Relaxed structures: WTe2 on MoSSe

In the stack, the two sheets are strained by up to about 3% to share a cell.

The stack (Mo9S9Se9Te14W7), relaxed in r2SCAN+rVV10:
48
Lattice="9.5469 0 0 -4.7735 8.2679 0 0 0 24.5487" pbc="T T F"
S 0 1.836 6.979
S 3.184 1.838 6.979
S 6.363 1.838 6.979
S -1.591 4.593 6.979
S 1.591 4.594 6.979
S 4.774 4.592 6.979
S -3.183 7.35 6.98
S 0 7.349 6.979
S 3.183 7.35 6.979
Mo 0 0 8.522
Mo 3.181 0.001 8.522
Mo 6.364 0 8.522
Mo -1.591 2.754 8.521
Mo 1.592 2.757 8.52
Mo 4.774 2.756 8.523
Mo -3.182 5.512 8.522
Mo -0.001 5.512 8.519
Mo 3.183 5.513 8.521
Se 0.003 1.838 10.235
Se 3.183 1.84 10.241
Se 6.365 1.836 10.242
Se -1.589 4.589 10.233
Se 1.59 4.597 10.231
Se 4.774 4.594 10.24
Se -3.182 7.348 10.239
Se -0.004 7.348 10.236
Se 3.18 7.35 10.238
Te 2.356 0.564 13.971
Te 8.489 1.745 13.973
Te 5.083 2.925 13.97
Te 1.675 4.104 13.976
Te -1.736 5.292 13.975
Te 4.403 6.468 13.971
Te 0.995 7.652 13.972
W 0.31 0.17 15.749
W -0.373 3.713 15.749
W 5.765 4.895 15.749
W 2.356 6.075 15.75
W -1.053 7.257 15.75
W 6.447 1.351 15.751
W 3.038 2.531 15.75
Te 2.356 0.564 17.527
Te 8.493 1.745 17.527
Te 5.083 2.926 17.526
Te 1.674 4.107 17.527
Te -1.736 5.288 17.527
Te 4.401 6.469 17.526
Te 0.992 7.65 17.527
